Relaxed surfaces of Ca3Si3Mg6GeSn (P4mm)

Miller indices refer to the conventional cell with roughly a = 4.5 Å, c = 16.1 Å. A slab's termination, or an adsorbate's site, needn't be the most stable one. Unless it was free, the lattice is the bulk crystal's, which may come from another functional.

A (001) slab (3 Ca, 1 Ge, 6 Mg, 3 Si and 1 Sn atoms), relaxed in r2SCAN with the first 5 atoms held:
14
Lattice="4.4645 0 0 0 4.4645 0 0 0 28.8892" pbc="T T F"
Si 0 0 11.826
Ca 2.232 2.232 13.037
Si 0 0 14.215
Mg 2.232 0 15.748
Mg 0 2.232 15.748
Ca 0 0 7.636
Sn 2.232 2.232 8.337
Mg 2.232 0 10.294
Mg 0 2.232 10.294
Si 2.232 2.232 17.333
Mg 2.232 0 18.912
Mg 0 2.232 18.912
Ge 0 0 20.636
Ca 2.232 2.232 21.339
